Relaxed structures from a DFT study of atomic Si adsorbed on Mo(110) precovered with 7.1 SiCl per nm²

They can include metastable forms and reference structures, such as a clean host or a free molecule. Learned potentials proposed many of the starting structures, and made any amorphous part.

A slab (Cl8Mo64Si9), relaxed in rev-vdW-DF2 with the first 32 atoms held:
81
Lattice="10.9074 0 0 -3.6358 10.2836 0 0 0 25" pbc="T T F"
Mo 0 0 6
Mo 2.727 0 6
Mo 5.454 0 6
Mo 8.181 0 6
Mo -0.909 2.571 6
Mo 1.818 2.571 6
Mo 4.545 2.571 6
Mo 7.272 2.571 6
Mo -1.818 5.142 6
Mo 0.909 5.142 6
Mo 3.636 5.142 6
Mo 6.363 5.142 6
Mo -2.727 7.713 6
Mo 0 7.713 6
Mo 2.727 7.713 6
Mo 5.454 7.713 6
Mo 0.909 1.285 8.226
Mo 3.636 1.285 8.226
Mo 6.363 1.285 8.226
Mo 9.089 1.285 8.226
Mo 0 3.856 8.226
Mo 2.727 3.856 8.226
Mo 5.454 3.856 8.226
Mo 8.181 3.856 8.226
Mo -0.909 6.427 8.226
Mo 1.818 6.427 8.226
Mo 4.545 6.427 8.226
Mo 7.272 6.427 8.226
Mo -1.818 8.998 8.226
Mo 0.909 8.998 8.226
Mo 3.636 8.998 8.226
Mo 6.363 8.998 8.226
Mo 1.839 2.564 10.449
Mo 7.266 2.575 10.447
Mo -1.812 5.146 10.426
Mo 3.654 5.132 10.439
Mo 6.373 5.153 10.437
Mo -0.004 7.71 10.397
Mo 5.452 7.713 10.423
Mo 7.261 10.281 10.418
Mo 5.433 0.012 10.459
Mo -0.896 2.573 10.466
Mo 4.549 2.579 10.515
Mo 0.915 5.12 10.473
Mo -2.724 7.735 10.471
Mo 2.732 7.722 10.459
Mo -0.93 10.276 10.476
Mo 4.524 10.276 10.488
Mo -0.907 6.434 12.597
Mo 1.774 6.442 12.649
Mo 4.538 6.451 12.642
Mo 0.885 8.99 12.596
Mo 9.101 1.248 12.693
Mo 0.912 1.267 12.651
Mo 0.009 3.873 12.673
Mo 2.714 3.905 12.743
Mo 5.481 3.883 12.707
Mo 8.211 3.854 12.658
Mo 7.277 6.4 12.664
Mo -1.826 8.973 12.685
Mo 3.63 9.012 12.688
Mo 6.358 8.979 12.66
Mo 3.62 1.264 12.768
Mo 6.398 1.291 12.751
Si 10.702 0.11 14.518
Si 1.677 2.563 14.55
Si 8.849 5.361 14.498
Si 5.795 7.435 14.519
Si 0.183 7.559 14.535
Si 1.741 10.169 14.532
Si 7.801 2.362 14.569
Si 4.509 2.645 14.607
Si 3.268 5.599 14.553
Cl 1.226 2.936 16.519
Cl -1.888 5.46 16.55
Cl 8.021 2.187 16.601
Cl 4.678 2.883 16.649
Cl 2.909 5.867 16.556
Cl 5.9 7.26 16.56
Cl 1.949 9.829 16.557
Cl 7.272 10.223 16.553

A slab (Cl8Mo64Si9), relaxed in rev-vdW-DF2 with the first 32 atoms held:
81
Lattice="10.9074 0 0 -3.6358 10.2836 0 0 0 25" pbc="T T F"
Mo 0 0 6
Mo 2.727 0 6
Mo 5.454 0 6
Mo 8.181 0 6
Mo -0.909 2.571 6
Mo 1.818 2.571 6
Mo 4.545 2.571 6
Mo 7.272 2.571 6
Mo -1.818 5.142 6
Mo 0.909 5.142 6
Mo 3.636 5.142 6
Mo 6.363 5.142 6
Mo -2.727 7.713 6
Mo 0 7.713 6
Mo 2.727 7.713 6
Mo 5.454 7.713 6
Mo 0.909 1.285 8.226
Mo 3.636 1.285 8.226
Mo 6.363 1.285 8.226
Mo 9.089 1.285 8.226
Mo 0 3.856 8.226
Mo 2.727 3.856 8.226
Mo 5.454 3.856 8.226
Mo 8.181 3.856 8.226
Mo -0.909 6.427 8.226
Mo 1.818 6.427 8.226
Mo 4.545 6.427 8.226
Mo 7.272 6.427 8.226
Mo -1.818 8.998 8.226
Mo 0.909 8.998 8.226
Mo 3.636 8.998 8.226
Mo 6.363 8.998 8.226
Mo 10.899 0.003 10.429
Mo -0.877 2.578 10.437
Mo 7.266 2.563 10.441
Mo 3.642 5.136 10.428
Mo 9.081 5.13 10.443
Mo 6.359 5.174 10.437
Mo -0.008 7.701 10.377
Mo 5.456 0.004 10.476
Mo 8.181 0.006 10.504
Mo 1.842 2.568 10.452
Mo 4.551 2.573 10.504
Mo 0.921 5.125 10.48
Mo 2.722 7.707 10.454
Mo 5.443 7.734 10.453
Mo 8.161 7.72 10.48
Mo -0.913 10.278 10.454
Mo 0.923 1.274 12.642
Mo 9.111 1.327 12.636
Mo 8.165 3.832 12.589
Mo 5.486 3.89 12.636
Mo -0.908 6.428 12.598
Mo 1.764 6.427 12.639
Mo 4.529 6.438 12.643
Mo -1.8 8.946 12.639
Mo 0.894 8.977 12.586
Mo -0.034 3.867 12.699
Mo 7.293 6.399 12.7
Mo 3.633 1.262 12.761
Mo 6.397 1.334 12.76
Mo 2.715 3.885 12.761
Mo 3.617 8.988 12.76
Mo 6.392 8.996 12.763
Si 9.071 5.122 14.463
Si 3.321 5.508 14.548
Si -0.016 7.675 14.531
Si -3.184 10.111 14.547
Si 8.129 0.202 14.563
Si 1.575 2.617 14.557
Si 4.751 2.589 14.563
Si 5.588 7.488 14.558
Si 1.706 10.118 14.556
Cl 9.048 5.086 16.527
Cl 2.856 5.866 16.517
Cl -2.69 9.789 16.515
Cl 8.402 0.479 16.592
Cl 1.291 2.825 16.578
Cl 4.925 2.936 16.593
Cl 5.87 7.302 16.581
Cl 1.5 9.829 16.599

A slab (Cl8Mo64Si9), relaxed in rev-vdW-DF2 with the first 32 atoms held:
81
Lattice="10.9074 0 0 -3.6358 10.2836 0 0 0 25" pbc="T T F"
Mo 0 0 6
Mo 2.727 0 6
Mo 5.454 0 6
Mo 8.181 0 6
Mo -0.909 2.571 6
Mo 1.818 2.571 6
Mo 4.545 2.571 6
Mo 7.272 2.571 6
Mo -1.818 5.142 6
Mo 0.909 5.142 6
Mo 3.636 5.142 6
Mo 6.363 5.142 6
Mo -2.727 7.713 6
Mo 0 7.713 6
Mo 2.727 7.713 6
Mo 5.454 7.713 6
Mo 0.909 1.285 8.226
Mo 3.636 1.285 8.226
Mo 6.363 1.285 8.226
Mo 9.089 1.285 8.226
Mo 0 3.856 8.226
Mo 2.727 3.856 8.226
Mo 5.454 3.856 8.226
Mo 8.181 3.856 8.226
Mo -0.909 6.427 8.226
Mo 1.818 6.427 8.226
Mo 4.545 6.427 8.226
Mo 7.272 6.427 8.226
Mo -1.818 8.998 8.226
Mo 0.909 8.998 8.226
Mo 3.636 8.998 8.226
Mo 6.363 8.998 8.226
Mo 5.441 0.011 10.436
Mo 1.846 2.56 10.433
Mo 3.65 5.13 10.448
Mo 9.079 5.149 10.448
Mo -0.013 7.689 10.412
Mo 5.447 7.715 10.427
Mo -3.635 10.281 10.407
Mo -0.899 2.572 10.465
Mo 4.542 2.556 10.493
Mo 7.267 2.585 10.482
Mo 0.91 5.118 10.471
Mo 6.373 5.164 10.478
Mo -2.73 7.733 10.46
Mo 2.725 7.717 10.46
Mo -0.911 10.267 10.462
Mo 4.53 10.283 10.482
Mo 0.947 1.264 12.612
Mo 0.024 3.87 12.635
Mo -0.952 6.388 12.607
Mo 0.895 9.001 12.596
Mo 6.373 8.996 12.627
Mo 3.651 1.277 12.745
Mo 9.162 1.266 12.701
Mo 8.278 3.835 12.68
Mo 2.717 3.889 12.749
Mo 5.429 3.896 12.702
Mo 1.747 6.437 12.663
Mo 7.248 6.405 12.686
Mo 4.503 6.473 12.688
Mo -1.797 8.939 12.662
Mo 3.631 9.022 12.68
Mo 6.432 1.284 12.768
Si 1.627 2.579 14.525
Si 0.082 7.595 14.466
Si 5.382 7.844 14.52
Si 1.792 10.118 14.544
Si -3.458 10.171 14.477
Si 7.922 2.263 14.624
Si 4.73 2.563 14.614
Si 6.888 4.775 14.581
Si 3.222 5.532 14.562
Cl -2.922 9.862 16.443
Cl 1.091 2.883 16.483
Cl 5.161 8.165 16.534
Cl 8.245 1.891 16.628
Cl 6.943 5.165 16.605
Cl 2.963 5.7 16.588
Cl 1.88 9.701 16.566
Cl 4.607 2.624 16.672
